Relaxed surfaces of Ca2YSbO6 (R-3)

Miller indices refer to the conventional cell with roughly a = 5.7 Å, c = 14.2 Å. A slab's termination, or an adsorbate's site, needn't be the most stable one. Unless it was free, the lattice is the bulk crystal's, which may come from another functional.

A (11-20) slab (6 Ca, 18 O, 3 Sb and 3 Y atoms), relaxed in r2SCAN with the first 12 atoms held:
30
Lattice="5.7192 0 0 -0.092 8.1201 0 0 0 23.6541" pbc="T T F"
O 3.956 0.481 8.99
O 4.576 3.579 9.283
O 1.178 0.336 9.57
O 2.687 6.219 9.998
Sb 2.86 0 10.578
Ca 5.466 1.865 10.578
Y 2.814 4.06 10.578
Ca 0.161 6.255 10.578
O 2.94 1.901 11.158
O 4.449 7.784 11.586
O 1.051 4.541 11.873
O 1.671 7.639 12.166
O 4.001 4.434 6.713
O 2.176 0 6.813
O 5.566 2.189 7.069
Ca 3.062 2.039 7.475
Y 0.271 0.097 7.604
Sb 5.57 4.033 7.722
Ca 2.711 6.116 7.667
O 0.194 5.971 8.05
O 1.645 3.734 8.536
O 3.983 4.385 12.617
O 5.435 2.148 13.108
Sb 0.057 4.087 13.433
Ca 2.913 2.001 13.489
Y 5.355 8.022 13.551
Ca 2.565 6.079 13.681
O 0.059 5.93 14.088
O 3.45 8.119 14.343
O 1.628 3.689 14.442

A (11-20) slab (6 Ca, 18 O, 3 Sb and 3 Y atoms), relaxed in r2SCAN with the first 9 atoms held:
30
Lattice="5.7192 0 0 -0.092 8.1201 0 0 0 23.6541" pbc="T T F"
O 4.001 4.434 6.713
O 2.176 0 6.813
O 5.566 2.189 7.069
Ca 3.062 2.039 7.475
Y 0.271 0.097 7.604
Sb 5.57 4.033 7.722
Ca 2.711 6.116 7.667
O 0.194 5.971 8.05
O 1.645 3.734 8.536
O 4.052 0.524 9.031
O 4.612 3.628 9.361
O 1.17 0.348 9.554
O 2.771 6.225 9.954
Ca 0.159 6.364 10.449
Y 2.801 4.062 10.522
Sb 2.866 0.015 10.56
Ca 5.466 1.844 10.604
O 2.877 1.917 11.17
O 0.82 4.374 11.475
O 4.474 7.821 11.544
O 1.577 7.574 12.053
O 3.892 4.374 12.608
O 5.407 2.169 13.085
Sb 0.039 4.124 13.212
Ca 2.965 2.107 13.466
Y 5.351 8.057 13.5
Ca 2.563 6.123 13.639
O 0.046 5.953 13.892
O 1.625 3.808 14.22
O 3.515 0.03 14.278

A (11-20) slab with H added as an adsorbate (6 Ca, 1 H, 18 O, 3 Sb and 3 Y atoms, net moment 1 μB), relaxed in r2SCAN with the first 9 atoms held:
31
Lattice="5.7192 0 0 -0.092 8.1201 0 0 0 23.6541" pbc="T T F"
O 4.001 4.434 6.713
O 2.176 0 6.813
O 5.566 2.189 7.069
Ca 3.062 2.039 7.475
Y 0.271 0.097 7.604
Sb 5.57 4.033 7.722
Ca 2.711 6.116 7.667
O 0.194 5.971 8.05
O 1.645 3.734 8.536
O 4.054 0.501 8.997
O 4.695 3.702 9.423
O 1.174 0.414 9.531
O 2.654 6.236 9.94
Sb 2.854 0.023 10.511
Y 2.806 4.074 10.524
Ca 0.161 6.264 10.498
Ca 5.446 1.815 10.626
O 2.997 1.923 11.13
O 4.438 7.754 11.52
O 1.057 4.495 11.838
O 1.545 7.709 12.029
O 4.014 4.557 12.359
O 0.133 2.088 13.027
Ca 2.56 1.875 13.357
Sb 5.653 4.146 13.4
Ca 2.52 6.134 13.447
Y 5.3 8.042 13.483
O 0.213 6.026 14.029
O 3.455 0.035 14.236
O 1.949 3.869 14.451
H 1.741 3.931 15.39

A (11-20) slab with H added as an adsorbate (6 Ca, 1 H, 18 O, 3 Sb and 3 Y atoms, net moment 1 μB), relaxed in r2SCAN with the first 9 atoms held:
31
Lattice="5.7192 0 0 -0.092 8.1201 0 0 0 23.6541" pbc="T T F"
O 4.001 4.434 6.713
O 2.176 0 6.813
O 5.566 2.189 7.069
Ca 3.062 2.039 7.475
Y 0.271 0.097 7.604
Sb 5.57 4.033 7.722
Ca 2.711 6.116 7.667
O 0.194 5.971 8.05
O 1.645 3.734 8.536
O 4.072 0.466 8.993
O 4.642 3.669 9.38
O 1.19 0.402 9.561
O 2.663 6.221 9.958
Sb 2.893 0.013 10.521
Y 2.767 4.043 10.486
Ca 0.197 6.293 10.485
Ca 5.481 1.875 10.673
O 3.047 1.913 11.142
O 4.467 7.734 11.549
O 0.872 4.345 11.608
O 1.644 7.713 12.094
O 3.971 4.488 12.449
O 0.192 1.991 13.05
H 3.286 4.104 13.101
Ca 2.586 1.685 13.386
Sb 0.252 4.04 13.452
Y 5.364 7.986 13.502
Ca 2.595 6.207 13.628
O 0.324 5.978 13.956
O 2.127 3.829 14.065
O 3.476 8.09 14.364

A (11-20) slab with H added as an adsorbate (6 Ca, 1 H, 18 O, 3 Sb and 3 Y atoms, net moment 1 μB), relaxed in r2SCAN with the first 9 atoms held:
31
Lattice="5.7192 0 0 -0.092 8.1201 0 0 0 23.6541" pbc="T T F"
O 4.001 4.434 6.713
O 2.176 0 6.813
O 5.566 2.189 7.069
Ca 3.062 2.039 7.475
Y 0.271 0.097 7.604
Sb 5.57 4.033 7.722
Ca 2.711 6.116 7.667
O 0.194 5.971 8.05
O 1.645 3.734 8.536
O 4.042 0.533 9.016
O 4.684 3.709 9.422
O 1.168 0.37 9.542
O 2.716 6.233 9.926
Sb 2.849 0.013 10.537
Ca 0.129 6.258 10.461
Ca 5.424 1.807 10.559
Y 2.82 4.091 10.561
O 2.927 1.922 11.162
O 4.451 7.755 11.517
O 1.045 4.611 11.805
O 1.562 7.612 12.042
O 4.087 4.591 12.408
O 5.549 2.113 12.912
Sb 0.093 4.023 13.408
Y 5.428 8.102 13.415
Ca 3.01 2.048 13.462
Ca 2.651 6.112 13.489
O 3.615 0.019 14.244
O 1.822 3.772 14.296
O 0.445 6.225 14.389
H 0.37 5.946 15.307
